Relaxed point defects in CuTaS3 (Pnma)

Each is one defect in a periodic cell, named by the atoms that it adds and removes. Nearby atoms may have rearranged, and its site needn't be the most stable one. Unless it was free, the lattice is the bulk crystal's, which may come from another functional.

One S vacancy (Cu12S35Ta12, charge +2), loosely relaxed in r2SCAN+rVV10:
59
Lattice="9.4728 0 0 0 10.484 0 0 0 11.7379" pbc="T T T"
S 7.402 0.875 1.121
S 3.999 4.355 1.132
S 7.437 4.392 1.148
S 7.432 7.842 1.143
S 4.002 7.878 1.136
S 3.95 0.881 1.421
Ta 5.834 2.668 1.53
Ta 5.762 6.108 1.536
Ta 5.831 9.556 1.527
S 0.743 2.631 2.023
S 0.808 6.11 2.018
S 0.75 9.583 2.027
Cu 2.042 0.867 2.531
Cu 2.171 4.345 2.464
Cu 2.178 7.868 2.471
Cu 6.907 0.87 3.339
Cu 6.907 4.372 3.367
Cu 6.903 7.852 3.363
S 5.537 2.622 3.794
S 5.503 6.11 3.803
S 5.534 9.603 3.791
Ta 1 2.636 4.308
Ta 1.035 6.108 4.293
Ta 1 9.581 4.314
S 2.62 0.875 4.727
S 8.688 0.877 4.703
S 2.654 4.363 4.686
S 8.702 4.391 4.703
S 2.654 7.868 4.694
S 8.698 7.851 4.701
S 0.728 2.592 6.957
S 6.787 2.654 7.023
S 0.767 6.118 7.002
S 6.807 6.116 7.02
S 0.731 9.639 6.965
S 6.772 9.593 7.012
Ta 8.372 0.88 7.354
Ta 8.45 4.395 7.39
Ta 8.434 7.865 7.383
S 3.989 4.361 7.907
S 3.986 7.883 7.92
Cu 2.309 3.014 8.367
Cu 2.58 6.123 8.361
Cu 2.3 9.219 8.4
Cu 7.37 2.617 9.232
Cu 7.324 6.123 9.237
Cu 7.337 9.627 9.221
S 8.739 0.869 9.624
S 8.721 4.379 9.67
S 8.707 7.876 9.661
Ta 3.743 4.365 10.198
Ta 3.732 7.856 10.21
S 2.134 2.529 10.521
S 5.524 2.556 10.516
S 5.509 9.653 10.519
S 2.108 6.096 10.584
S 5.524 6.106 10.568
S 2.135 9.672 10.563
Ta 3.828 0.879 10.891

One Ta vacancy (Cu12S36Ta11, charge -5), loosely relaxed in r2SCAN+rVV10:
59
Lattice="9.4728 0 0 0 10.484 0 0 0 11.7379" pbc="T T T"
S 7.415 0.88 1.144
S 3.953 0.864 1.218
S 3.956 4.364 1.167
S 7.406 4.359 1.158
S 3.957 7.868 1.161
S 7.439 7.873 1.197
Ta 5.672 2.54 1.453
Ta 5.826 6.118 1.46
Ta 5.714 9.644 1.456
S 0.801 2.605 2.085
S 0.788 6.095 2.093
S 0.792 9.588 2.075
Cu 2.157 0.849 2.557
Cu 2.182 4.35 2.556
Cu 2.175 7.845 2.554
Cu 6.884 0.858 3.343
Cu 6.881 4.368 3.349
Cu 6.886 7.827 3.384
S 5.505 2.617 3.784
S 5.468 6.099 3.76
S 5.501 9.588 3.787
Ta 1.027 2.551 4.389
Ta 1.005 6.078 4.378
Ta 1.011 9.649 4.385
S 8.663 0.859 4.718
S 8.692 4.345 4.714
S 8.7 7.853 4.722
S 2.655 4.347 4.768
S 2.632 7.846 4.763
S 2.639 0.852 4.852
S 0.734 2.592 7.033
S 6.823 6.094 7.041
S 0.756 9.591 7.043
S 6.781 2.599 7.062
S 0.779 6.092 7.053
S 6.801 9.582 7.06
S 3.783 0.987 7.261
Ta 8.436 0.862 7.431
Ta 8.46 4.339 7.424
Ta 8.476 7.859 7.429
S 4.024 4.381 7.924
S 4.015 7.916 7.916
Cu 2.644 2.587 8.311
Cu 2.764 9.811 8.268
Cu 2.667 6.153 8.364
Cu 7.287 2.624 9.271
Cu 7.274 6.101 9.27
Cu 7.296 9.574 9.278
S 8.684 0.862 9.693
S 8.707 4.369 9.685
S 8.717 7.836 9.691
Ta 3.687 4.222 10.215
Ta 3.672 8.049 10.21
S 2.089 9.639 10.433
S 2.046 2.683 10.482
S 5.517 2.648 10.627
S 2.164 6.141 10.563
S 5.48 6.125 10.631
S 5.54 9.568 10.65

One Ta vacancy (Cu12S36Ta11, charge -3, atomic moments summing to 1.5 μB), loosely relaxed in r2SCAN+rVV10:
59
Lattice="9.4728 0 0 0 10.484 0 0 0 11.7379" pbc="T T T"
S 3.965 0.875 1.198
S 7.408 0.878 1.15
S 3.959 4.363 1.167
S 7.418 4.362 1.187
S 3.961 7.874 1.164
S 7.425 7.873 1.199
Ta 5.706 2.57 1.469
Ta 5.818 6.109 1.471
Ta 5.718 9.647 1.466
S 0.791 2.611 2.073
S 0.777 6.113 2.07
S 0.79 9.615 2.068
Cu 2.174 0.87 2.535
Cu 2.168 4.367 2.526
Cu 2.168 7.863 2.523
Cu 6.885 0.859 3.359
Cu 6.866 4.368 3.378
Cu 6.867 7.833 3.386
S 5.504 2.613 3.799
S 5.456 6.104 3.771
S 5.503 9.597 3.797
Ta 1.002 6.107 4.347
Ta 0.989 2.616 4.358
Ta 0.983 9.603 4.354
S 8.678 0.882 4.72
S 2.638 4.366 4.743
S 8.692 4.378 4.718
S 2.635 7.871 4.74
S 8.693 7.869 4.719
S 2.622 0.873 4.782
S 0.749 2.607 7.036
S 0.783 6.114 7.04
S 6.832 6.107 7.04
S 0.748 9.62 7.037
S 6.812 2.633 7.055
S 6.809 9.584 7.056
S 3.806 0.88 7.319
Ta 8.421 0.866 7.441
Ta 8.479 4.363 7.448
Ta 8.478 7.856 7.444
S 3.99 4.32 7.907
S 3.986 7.922 7.911
Cu 2.679 2.465 8.317
Cu 2.682 9.785 8.323
Cu 2.667 6.118 8.364
Cu 7.299 2.634 9.277
Cu 7.288 6.112 9.271
Cu 7.302 9.572 9.28
S 8.683 0.865 9.695
S 8.722 4.377 9.699
S 8.728 7.843 9.696
Ta 3.702 4.201 10.218
Ta 3.697 8.027 10.223
S 2.065 2.653 10.471
S 2.064 9.58 10.472
S 5.537 2.647 10.637
S 2.184 6.115 10.566
S 5.49 6.108 10.625
S 5.545 9.561 10.643

One Ta vacancy (Cu12S36Ta11, charge -1, atomic moments summing to 1.6 μB), loosely relaxed in r2SCAN+rVV10:
59
Lattice="9.4728 0 0 0 10.484 0 0 0 11.7379" pbc="T T T"
S 3.989 0.872 1.186
S 7.414 0.879 1.173
S 3.954 4.352 1.16
S 7.42 4.359 1.208
S 3.958 7.879 1.154
S 7.424 7.863 1.216
Ta 5.72 2.576 1.509
Ta 5.799 6.105 1.478
Ta 5.741 9.64 1.492
S 0.858 2.57 2.128
S 0.797 6.114 2.088
S 0.863 9.652 2.122
Cu 2.278 0.873 2.592
Cu 2.184 4.364 2.557
Cu 2.191 7.861 2.554
Cu 6.879 0.863 3.387
Cu 6.84 4.376 3.394
Cu 6.827 7.846 3.397
S 5.501 2.613 3.83
S 5.435 6.106 3.779
S 5.487 9.607 3.818
Ta 0.94 2.683 4.414
Ta 1.031 6.119 4.364
Ta 0.927 9.542 4.407
S 8.673 0.877 4.744
S 8.671 4.387 4.724
S 8.666 7.851 4.719
S 2.641 4.372 4.783
S 2.641 7.87 4.784
S 2.606 0.871 4.952
S 3.619 0.869 6.873
S 0.71 2.616 7.038
S 0.771 6.117 7.049
S 0.706 9.611 7.045
S 6.79 2.643 7.075
S 6.814 6.108 7.066
S 6.784 9.578 7.076
Ta 8.384 0.863 7.438
Ta 8.458 4.375 7.458
Ta 8.458 7.846 7.462
S 4.011 4.332 7.881
S 4.017 7.903 7.891
Cu 2.691 2.481 8.173
Cu 2.698 9.755 8.18
Cu 2.671 6.117 8.346
Cu 7.306 2.629 9.3
Cu 7.305 6.112 9.302
Cu 7.307 9.593 9.305
S 8.704 0.871 9.693
S 8.729 4.367 9.716
S 8.725 7.855 9.717
Ta 3.692 4.204 10.178
Ta 3.685 8.019 10.192
S 2.148 2.559 10.352
S 2.135 9.653 10.356
S 2.177 6.11 10.544
S 5.502 6.112 10.623
S 5.563 2.687 10.651
S 5.568 9.538 10.653

One Ta vacancy (Cu12S36Ta11, charge -4, atomic moments summing to 0.8 μB), loosely relaxed in r2SCAN+rVV10:
59
Lattice="9.4728 0 0 0 10.484 0 0 0 11.7379" pbc="T T T"
S 7.411 0.88 1.147
S 3.965 0.873 1.2
S 3.958 4.365 1.167
S 7.417 4.361 1.18
S 3.962 7.871 1.163
S 7.429 7.872 1.197
Ta 5.696 2.561 1.466
Ta 5.822 6.111 1.469
Ta 5.715 9.646 1.463
S 0.796 2.609 2.068
S 0.778 6.11 2.075
S 0.784 9.603 2.07
Cu 2.166 0.859 2.534
Cu 2.169 4.363 2.534
Cu 2.171 7.859 2.526
Cu 6.879 0.86 3.352
Cu 6.874 4.368 3.371
Cu 6.863 7.835 3.381
S 5.501 2.618 3.794
S 5.459 6.1 3.767
S 5.492 9.597 3.79
Ta 0.996 2.58 4.361
Ta 0.994 6.112 4.358
Ta 0.989 9.614 4.365
S 8.669 0.869 4.716
S 2.631 4.355 4.747
S 8.695 4.364 4.719
S 2.642 7.86 4.739
S 8.681 7.857 4.717
S 2.626 0.859 4.785
S 0.754 2.605 7.036
S 0.783 6.115 7.042
S 6.827 6.102 7.04
S 0.757 9.61 7.039
S 6.807 2.615 7.059
S 6.809 9.591 7.054
S 3.819 0.912 7.312
Ta 8.44 0.864 7.436
Ta 8.475 4.353 7.437
Ta 8.477 7.858 7.433
S 3.997 4.334 7.916
S 3.986 7.932 7.918
Cu 2.677 2.486 8.327
Cu 2.712 9.813 8.337
Cu 2.667 6.129 8.365
Cu 7.299 2.63 9.274
Cu 7.286 6.108 9.268
Cu 7.299 9.577 9.274
S 8.689 0.864 9.695
S 8.722 4.375 9.692
S 8.724 7.843 9.69
Ta 3.701 4.21 10.222
Ta 3.684 8.038 10.227
S 2.061 2.666 10.482
S 2.058 9.591 10.485
S 5.536 2.65 10.634
S 2.177 6.123 10.566
S 5.489 6.118 10.625
S 5.544 9.565 10.644

One Ta vacancy (Cu12S36Ta11, charge -2, atomic moments summing to 0.8 μB), loosely relaxed in r2SCAN+rVV10:
59
Lattice="9.4728 0 0 0 10.484 0 0 0 11.7379" pbc="T T T"
S 3.984 0.879 1.205
S 7.416 0.881 1.17
S 3.954 4.352 1.165
S 7.424 4.366 1.209
S 3.958 7.887 1.156
S 7.425 7.867 1.218
Ta 5.723 2.586 1.492
Ta 5.798 6.109 1.473
Ta 5.734 9.646 1.479
S 0.857 2.57 2.136
S 0.796 6.115 2.087
S 0.866 9.66 2.128
Cu 2.28 0.876 2.616
Cu 2.183 4.365 2.559
Cu 2.19 7.864 2.554
Cu 6.884 0.858 3.38
Cu 6.839 4.374 3.394
Cu 6.824 7.833 3.395
S 5.503 2.609 3.821
S 5.424 6.102 3.776
S 5.492 9.607 3.812
Ta 0.94 2.682 4.423
Ta 1.025 6.118 4.365
Ta 0.924 9.542 4.416
S 8.671 0.882 4.745
S 8.671 4.389 4.724
S 8.662 7.853 4.713
S 2.641 4.374 4.783
S 2.64 7.867 4.781
S 2.603 0.87 4.976
S 3.607 0.87 6.9
S 0.713 2.611 7.047
S 0.772 6.112 7.049
S 0.701 9.603 7.04
S 6.786 2.641 7.073
S 6.814 6.104 7.066
S 6.78 9.575 7.075
Ta 8.378 0.864 7.444
Ta 8.459 4.373 7.465
Ta 8.459 7.846 7.46
S 4.018 4.333 7.866
S 4.026 7.899 7.872
Cu 2.68 2.498 8.189
Cu 2.688 9.729 8.175
Cu 2.681 6.12 8.341
Cu 7.303 2.629 9.295
Cu 7.3 6.113 9.301
Cu 7.31 9.576 9.298
S 8.694 0.866 9.693
S 8.727 4.372 9.714
S 8.734 7.847 9.71
Ta 3.731 4.19 10.164
Ta 3.719 8.035 10.175
S 2.127 2.595 10.365
S 2.133 9.648 10.352
S 2.21 6.115 10.537
S 5.55 2.647 10.647
S 5.495 6.104 10.633
S 5.561 9.563 10.651

One interstitial S atom (Cu12S37Ta12, charge -2), loosely relaxed in r2SCAN+rVV10:
61
Lattice="9.4728 0 0 0 10.484 0 0 0 11.7379" pbc="T T T"
S 3.018 9.598 0.303
S 7.369 0.734 1.104
S 7.637 4.37 1.096
S 7.383 7.994 1.112
S 4.064 1.25 1.238
S 4.129 4.365 1.193
S 4.055 7.475 1.254
Ta 5.385 9.602 1.409
Ta 6.009 2.643 1.486
Ta 6.007 6.099 1.494
S 0.858 2.652 2.112
S 0.846 6.086 2.112
S 0.75 9.624 2.149
Cu 2.219 0.907 2.568
Cu 2.31 4.379 2.558
Cu 2.191 7.848 2.568
Cu 6.913 0.786 3.309
Cu 7.066 4.36 3.324
Cu 6.913 7.931 3.315
S 5.406 9.602 3.73
S 5.667 2.634 3.767
S 5.668 6.088 3.776
Ta 1.077 2.62 4.386
Ta 1.08 6.104 4.387
Ta 1.064 9.609 4.394
S 8.728 0.894 4.679
S 8.785 4.374 4.732
S 8.731 7.859 4.678
S 2.712 0.885 4.777
S 2.729 4.375 4.786
S 2.709 7.867 4.772
S 6.801 2.633 6.947
S 6.807 6.098 6.943
S 0.738 9.599 6.956
S 6.794 9.61 6.952
S 0.77 2.609 7.059
S 0.774 6.109 7.057
Ta 8.43 7.869 7.346
Ta 8.427 0.894 7.356
Ta 8.442 4.376 7.387
S 4.037 0.952 8.048
S 3.945 4.368 8.024
S 4.028 7.793 8.048
Cu 2.746 9.626 7.998
Cu 2.567 2.616 8.45
Cu 2.569 6.123 8.45
Cu 7.215 2.634 9.169
Cu 7.214 6.114 9.17
Cu 7.269 9.609 9.167
S 8.624 0.899 9.627
S 8.633 7.849 9.617
S 8.61 4.377 9.661
S 1.7 9.6 9.941
Ta 3.697 4.362 10.309
Ta 3.558 0.795 10.384
Ta 3.574 7.925 10.388
S 5.492 9.612 10.503
S 5.482 2.617 10.595
S 5.48 6.124 10.599
S 2.006 2.644 10.653
S 2.009 6.086 10.654

One interstitial Cu atom (Cu13S36Ta12, charge +1), relaxed in r2SCAN+rVV10:
61
Lattice="9.4728 0 0 0 10.484 0 0 0 11.7379" pbc="T T T"
S 3.946 0.901 1.142
S 7.364 0.883 1.129
S 3.947 7.835 1.14
S 7.361 7.859 1.128
S 3.953 4.368 1.156
S 7.375 4.373 1.167
Ta 5.729 2.641 1.547
Ta 5.722 6.09 1.55
Ta 5.664 9.609 1.535
S 0.738 2.636 2.05
S 0.736 6.092 2.049
S 0.994 9.607 1.961
Cu 8.317 9.608 2.337
Cu 2.175 0.958 2.516
Cu 2.146 4.366 2.49
Cu 2.175 7.773 2.513
Cu 6.83 0.863 3.408
Cu 6.884 4.362 3.385
Cu 6.831 7.861 3.407
S 5.484 2.622 3.826
S 5.484 6.102 3.828
S 5.396 9.604 3.817
Ta 0.991 2.63 4.329
Ta 0.99 6.091 4.329
Ta 1.04 9.603 4.324
S 2.634 0.887 4.728
S 8.691 0.865 4.694
S 2.637 4.372 4.706
S 8.683 4.375 4.725
S 2.633 7.855 4.726
S 8.691 7.886 4.693
S 0.757 2.617 7.014
S 6.828 2.616 7.042
S 0.758 6.117 7.013
S 6.828 6.124 7.041
S 0.769 9.609 7.005
S 6.827 9.612 7.043
Ta 8.46 0.879 7.439
Ta 8.451 4.377 7.436
Ta 8.461 7.875 7.439
S 3.971 0.885 7.901
S 3.967 4.374 7.903
S 3.971 7.864 7.9
Cu 2.575 2.629 8.343
Cu 2.575 6.12 8.343
Cu 2.586 9.616 8.333
Cu 7.306 2.627 9.262
Cu 7.306 6.121 9.261
Cu 7.303 9.616 9.263
S 8.695 0.879 9.707
S 8.695 4.375 9.706
S 8.696 7.87 9.706
Ta 3.705 0.879 10.17
Ta 3.715 4.371 10.173
Ta 3.706 7.861 10.169
S 2.077 9.606 10.544
S 2.079 2.621 10.56
S 5.496 2.612 10.594
S 2.078 6.107 10.56
S 5.496 6.111 10.593
S 5.483 9.605 10.588

One interstitial Ta atom (Cu12S36Ta13, charge +5), loosely relaxed in r2SCAN+rVV10:
61
Lattice="9.4728 0 0 0 10.484 0 0 0 11.7379" pbc="T T T"
Ta 0.485 7.859 0.144
S 7.444 0.909 1.121
S 7.446 4.34 1.121
S 4.089 7.864 1.142
S 7.548 7.865 1.111
S 3.993 0.863 1.172
S 3.994 4.379 1.169
Ta 5.789 2.623 1.539
Ta 5.812 6.049 1.499
Ta 5.808 9.683 1.498
S 0.798 2.623 2.027
S 0.794 6.165 1.958
S 0.802 9.554 1.959
Cu 2.16 0.842 2.47
Cu 2.165 4.408 2.473
Cu 2.28 7.856 2.488
Cu 6.948 7.863 3.313
Cu 6.906 0.872 3.355
Cu 6.906 4.369 3.354
S 5.534 2.618 3.807
S 5.554 6.129 3.768
S 5.551 9.592 3.765
Ta 1.001 2.613 4.297
Ta 1.014 6.089 4.405
Ta 1.026 9.621 4.401
S 2.657 0.863 4.674
S 8.711 0.871 4.685
S 2.656 4.398 4.677
S 8.708 4.385 4.682
S 2.661 7.868 4.701
S 8.685 7.878 4.726
S 0.771 2.624 7.015
S 6.808 2.625 7.011
S 0.775 6.125 7.001
S 6.812 6.141 7.034
S 0.779 9.598 6.999
S 6.813 9.599 7.043
Ta 8.422 7.878 7.311
Ta 8.451 0.919 7.396
Ta 8.45 4.359 7.398
S 3.878 0.852 7.99
S 3.885 4.391 7.994
S 3.95 7.861 7.965
Cu 2.53 2.622 8.42
Cu 2.525 6.15 8.413
Cu 2.525 9.572 8.413
Cu 7.29 2.62 9.236
Cu 7.297 6.119 9.243
Cu 7.308 9.626 9.25
S 8.697 0.895 9.668
S 8.679 4.364 9.67
S 8.658 7.873 9.777
Ta 3.806 7.865 10.234
Ta 3.679 0.928 10.263
Ta 3.667 4.312 10.267
S 5.454 2.622 10.543
S 5.479 6.085 10.577
S 1.957 6.2 10.646
S 5.482 9.637 10.575
S 2.011 2.615 10.658
S 1.962 9.519 10.654

One interstitial Ta atom (Cu12S36Ta13, charge +3), relaxed in r2SCAN+rVV10:
61
Lattice="9.4728 0 0 0 10.484 0 0 0 11.7379" pbc="T T T"
S 3.939 0.881 1.11
S 3.896 4.375 1.127
S 7.356 4.365 1.132
S 3.943 7.851 1.123
S 7.415 7.849 1.248
S 7.412 0.902 1.257
Ta 5.651 2.692 1.478
Ta 5.684 6.074 1.48
Ta 5.62 9.62 1.486
S 0.746 2.608 2.035
S 0.735 6.113 2.038
S 0.903 9.587 1.952
Cu 2.17 0.906 2.486
Cu 2.105 4.365 2.468
Cu 2.183 7.791 2.507
Ta 8.136 9.623 2.858
Cu 6.846 4.363 3.344
Cu 6.723 1.174 3.494
Cu 6.733 7.577 3.507
S 5.285 2.753 3.774
S 5.302 5.989 3.768
S 5.667 9.612 3.852
Ta 1.015 2.655 4.312
Ta 1.004 6.068 4.315
Ta 1.143 9.592 4.403
S 2.675 0.902 4.696
S 8.678 0.863 4.676
S 2.638 4.367 4.692
S 8.669 4.368 4.681
S 2.685 7.823 4.718
S 8.686 7.876 4.666
S 0.754 2.601 6.973
S 6.839 2.601 7.042
S 0.756 6.128 6.979
S 6.842 6.139 7.041
S 0.788 9.607 6.986
S 6.852 9.607 7.076
Ta 8.453 4.377 7.423
Ta 8.47 0.88 7.485
Ta 8.477 7.871 7.491
S 3.986 0.882 7.867
S 3.968 4.376 7.866
S 3.995 7.864 7.876
Cu 2.584 2.623 8.3
Cu 2.585 6.129 8.307
Cu 2.612 9.61 8.307
Cu 7.315 2.642 9.267
Cu 7.313 6.108 9.267
Cu 7.331 9.617 9.293
S 8.701 0.896 9.739
S 8.718 4.376 9.686
S 8.699 7.857 9.744
Ta 3.711 0.876 10.13
Ta 3.704 4.37 10.132
Ta 3.714 7.867 10.14
S 2.085 2.615 10.519
S 2.086 6.115 10.527
S 2.086 9.608 10.517
S 5.497 2.612 10.586
S 5.498 6.11 10.587
S 5.512 9.608 10.592

One interstitial Ta atom (Cu12S36Ta13, charge +4, atomic moments summing to 0.7 μB), loosely relaxed in r2SCAN+rVV10:
61
Lattice="9.4728 0 0 0 10.484 0 0 0 11.7379" pbc="T T T"
Ta 0.481 7.858 0.157
S 7.451 0.908 1.118
S 7.45 4.344 1.119
S 4.082 7.865 1.144
S 7.537 7.864 1.103
S 4.005 0.862 1.173
S 4.003 4.382 1.174
Ta 5.795 2.625 1.533
Ta 5.818 6.06 1.495
Ta 5.816 9.674 1.491
S 0.809 2.617 2.033
S 0.793 6.16 1.977
S 0.801 9.548 1.976
Cu 2.169 0.831 2.477
Cu 2.171 4.408 2.48
Cu 2.281 7.853 2.496
Cu 6.909 0.872 3.347
Cu 6.908 4.371 3.349
Cu 6.966 7.863 3.311
S 5.535 2.62 3.802
S 5.562 6.138 3.767
S 5.559 9.588 3.761
Ta 1.015 2.611 4.3
Ta 1.016 6.088 4.387
Ta 1.026 9.618 4.384
S 2.661 0.865 4.686
S 8.713 0.874 4.683
S 2.66 4.391 4.687
S 8.711 4.382 4.681
S 2.663 7.866 4.706
S 8.693 7.877 4.744
S 0.765 2.625 7.017
S 6.809 2.625 7.005
S 0.771 6.125 6.997
S 6.811 6.135 7.03
S 0.776 9.6 6.993
S 6.812 9.603 7.035
Ta 8.422 7.877 7.339
Ta 8.45 0.913 7.396
Ta 8.447 4.363 7.399
S 3.879 0.859 7.986
S 3.887 4.391 7.995
S 3.942 7.861 7.958
Cu 2.526 2.625 8.423
Cu 2.514 6.145 8.414
Cu 2.517 9.579 8.412
Cu 7.278 2.622 9.23
Cu 7.29 6.123 9.242
Cu 7.298 9.624 9.244
S 8.685 0.894 9.668
S 8.67 4.366 9.67
S 8.667 7.874 9.759
Ta 3.783 7.869 10.226
Ta 3.662 0.911 10.262
Ta 3.66 4.324 10.27
S 5.45 2.619 10.552
S 5.473 6.093 10.577
S 1.967 6.192 10.646
S 1.972 9.533 10.649
S 5.476 9.632 10.573
S 2.009 2.617 10.657

One interstitial Ta atom (Cu12S36Ta13, charge +2, atomic moments summing to 0.7 μB), relaxed in r2SCAN+rVV10:
61
Lattice="9.4728 0 0 0 10.484 0 0 0 11.7379" pbc="T T T"
S 3.938 0.879 1.114
S 3.886 4.373 1.129
S 7.381 4.361 1.143
S 3.943 7.845 1.115
S 7.411 0.891 1.253
S 7.417 7.846 1.252
Ta 5.653 2.703 1.481
Ta 5.679 6.045 1.481
Ta 5.62 9.606 1.49
S 0.903 9.6 1.934
S 0.741 2.61 2.039
S 0.732 6.119 2.032
Cu 2.177 0.918 2.498
Cu 2.099 4.37 2.469
Cu 2.18 7.798 2.496
Ta 8.151 9.617 2.851
Cu 6.856 4.356 3.352
Cu 6.724 1.163 3.484
Cu 6.729 7.58 3.493
S 5.29 2.745 3.776
S 5.312 5.984 3.773
S 5.668 9.608 3.852
Ta 1.003 2.667 4.316
Ta 0.992 6.073 4.31
Ta 1.129 9.609 4.385
S 2.68 0.906 4.705
S 8.681 0.871 4.673
S 2.651 4.376 4.678
S 8.672 4.371 4.691
S 2.684 7.832 4.702
S 8.683 7.869 4.668
S 0.757 2.603 6.985
S 6.837 2.605 7.04
S 0.758 6.128 6.987
S 6.839 6.139 7.037
S 0.785 9.608 6.987
S 6.849 9.608 7.067
Ta 8.455 4.379 7.418
Ta 8.471 0.88 7.473
Ta 8.479 7.872 7.477
S 3.985 0.879 7.88
S 3.967 4.373 7.874
S 3.991 7.864 7.882
Cu 2.585 2.621 8.316
Cu 2.586 6.127 8.317
Cu 2.607 9.611 8.316
Cu 7.314 2.642 9.262
Cu 7.312 6.11 9.26
Cu 7.327 9.619 9.283
S 8.7 0.895 9.731
S 8.717 4.377 9.685
S 8.698 7.861 9.734
Ta 3.708 0.872 10.149
Ta 3.708 4.368 10.144
Ta 3.712 7.864 10.152
S 2.082 2.615 10.532
S 2.083 6.112 10.533
S 2.081 9.604 10.523
S 5.498 2.612 10.582
S 5.5 6.109 10.58
S 5.511 9.607 10.587

S in place of one Cu atom (Cu11S37Ta12, charge +3), loosely relaxed in r2SCAN+rVV10:
60
Lattice="9.4728 0 0 0 10.484 0 0 0 11.7379" pbc="T T T"
S 4.161 0.845 1.023
S 7.48 0.869 1.184
S 3.949 4.324 1.175
S 7.398 4.393 1.189
S 7.403 7.795 1.18
S 3.966 7.891 1.168
Ta 5.82 2.595 1.519
Ta 5.697 6.087 1.541
Ta 5.852 9.595 1.506
S 1.723 0.902 2.112
S 0.813 6.149 2.079
S 0.621 9.58 2.108
S 0.507 2.717 2.163
Cu 2.109 4.312 2.516
Cu 2.164 7.943 2.537
Cu 6.896 0.843 3.401
Cu 6.823 4.365 3.401
Cu 6.803 7.805 3.388
S 5.5 2.583 3.806
S 5.425 6.082 3.836
S 5.498 9.596 3.793
S 2.524 0.909 4.038
Ta 1.076 6.138 4.361
Ta 0.837 2.832 4.577
Ta 0.799 9.428 4.585
S 2.662 4.357 4.741
S 8.638 4.488 4.694
S 8.628 7.793 4.667
S 8.681 0.89 4.776
S 2.651 7.94 4.771
S 0.817 2.586 7.049
S 0.797 6.123 7.02
S 6.845 2.66 7.057
S 6.858 6.13 7.077
S 6.845 9.58 7.056
S 0.818 9.655 7.053
Ta 8.404 0.883 7.44
Ta 8.49 4.394 7.46
Ta 8.502 7.866 7.471
S 4.019 0.877 7.843
S 4.007 4.377 7.902
S 4.019 7.859 7.911
Cu 2.653 2.619 8.344
Cu 2.625 6.121 8.344
Cu 2.657 9.612 8.343
Cu 7.375 2.635 9.273
Cu 7.345 6.124 9.29
Cu 7.371 9.609 9.269
S 8.738 0.879 9.701
S 8.752 4.387 9.713
S 8.753 7.864 9.72
Ta 3.806 0.87 10.139
Ta 3.749 4.369 10.178
Ta 3.743 7.854 10.188
S 2.144 2.583 10.568
S 5.557 2.639 10.58
S 2.113 6.104 10.562
S 5.521 6.101 10.611
S 2.141 9.628 10.563
S 5.563 9.565 10.581

S in place of one Cu atom (Cu11S37Ta12, charge +1), relaxed in r2SCAN+rVV10:
60
Lattice="9.4728 0 0 0 10.484 0 0 0 11.7379" pbc="T T T"
S 4.117 0.937 1.076
S 7.318 7.832 1.139
S 3.945 7.903 1.13
S 7.458 0.867 1.174
S 3.967 4.357 1.158
S 7.409 4.42 1.174
Ta 5.83 2.625 1.53
Ta 5.758 9.648 1.528
Ta 5.7 6.095 1.569
S 0.779 5.962 2.027
S 0.285 9.275 1.959
S 1.594 0.326 2.124
S 0.779 2.41 2.228
Cu 2.058 7.821 2.374
Cu 2.173 4.197 2.536
Cu 6.912 0.879 3.39
Cu 6.905 4.379 3.396
Cu 6.868 7.862 3.383
S 5.518 2.623 3.805
S 5.488 6.114 3.846
S 5.494 9.63 3.806
Ta 0.973 6.108 4.315
Ta 0.988 9.68 4.287
Ta 1.138 2.625 4.624
S 2.609 7.952 4.578
S 8.714 4.406 4.733
S 2.692 4.453 4.744
S 8.702 7.902 4.715
S 8.703 0.922 4.752
S 2.675 0.97 4.936
S 0.786 6.141 7.007
S 0.801 9.641 6.951
S 6.836 9.627 7.048
S 0.78 2.667 7.117
S 6.843 2.654 7.052
S 6.826 6.17 7.053
Ta 8.448 0.896 7.424
Ta 8.447 4.433 7.438
Ta 8.485 7.897 7.418
S 4.046 0.903 7.919
S 3.997 4.392 7.906
S 3.97 7.897 7.878
Cu 2.602 6.136 8.335
Cu 2.606 9.666 8.333
Cu 2.646 2.627 8.372
Cu 7.359 2.656 9.265
Cu 7.327 6.169 9.272
Cu 7.358 9.631 9.259
S 8.735 0.899 9.694
S 8.718 4.423 9.704
S 8.758 7.896 9.687
Ta 3.778 0.899 10.195
Ta 3.745 4.399 10.181
Ta 3.738 7.889 10.156
S 2.126 2.628 10.584
S 5.55 2.67 10.583
S 2.106 6.136 10.552
S 5.507 6.137 10.594
S 2.116 9.643 10.558
S 5.539 9.599 10.569

S in place of one Cu atom (Cu11S37Ta12, charge +2, atomic moments summing to 0.7 μB), loosely relaxed in r2SCAN+rVV10:
60
Lattice="9.4728 0 0 0 10.484 0 0 0 11.7379" pbc="T T T"
S 4.161 0.858 1.027
S 7.487 0.878 1.178
S 3.958 4.331 1.155
S 7.394 4.401 1.186
S 7.398 7.809 1.175
S 3.967 7.902 1.159
Ta 5.821 2.592 1.527
Ta 5.698 6.098 1.544
Ta 5.846 9.614 1.517
S 0.807 6.125 2.062
S 0.61 9.545 2.127
S 1.685 0.885 2.156
S 0.517 2.711 2.164
Cu 2.131 4.302 2.503
Cu 2.165 7.905 2.526
Cu 6.916 0.863 3.399
Cu 6.808 4.379 3.39
Cu 6.801 7.823 3.379
S 5.497 2.589 3.801
S 5.409 6.102 3.822
S 5.502 9.62 3.792
S 2.487 0.893 4.067
Ta 1.025 6.126 4.359
Ta 0.832 2.91 4.59
Ta 0.83 9.341 4.592
S 2.686 4.361 4.725
S 8.593 4.486 4.711
S 8.598 7.774 4.695
S 8.715 0.875 4.773
S 2.687 7.893 4.75
S 0.797 6.119 7.037
S 0.816 2.601 7.055
S 6.841 2.66 7.054
S 6.85 6.127 7.084
S 0.821 9.638 7.055
S 6.841 9.578 7.053
Ta 8.401 0.882 7.403
Ta 8.491 4.399 7.463
Ta 8.5 7.861 7.465
S 4.018 0.88 7.85
S 4.012 4.377 7.903
S 4.019 7.865 7.91
Cu 2.634 6.122 8.346
Cu 2.651 2.623 8.35
Cu 2.656 9.616 8.352
Cu 7.384 2.625 9.265
Cu 7.347 6.125 9.293
Cu 7.381 9.612 9.263
S 8.759 0.877 9.673
S 8.75 4.384 9.719
S 8.758 7.865 9.72
Ta 3.811 0.879 10.149
Ta 3.752 4.373 10.182
Ta 3.749 7.864 10.19
S 2.145 2.588 10.572
S 5.563 2.644 10.571
S 2.118 6.111 10.562
S 5.522 6.107 10.607
S 2.144 9.633 10.57
S 5.568 9.573 10.573
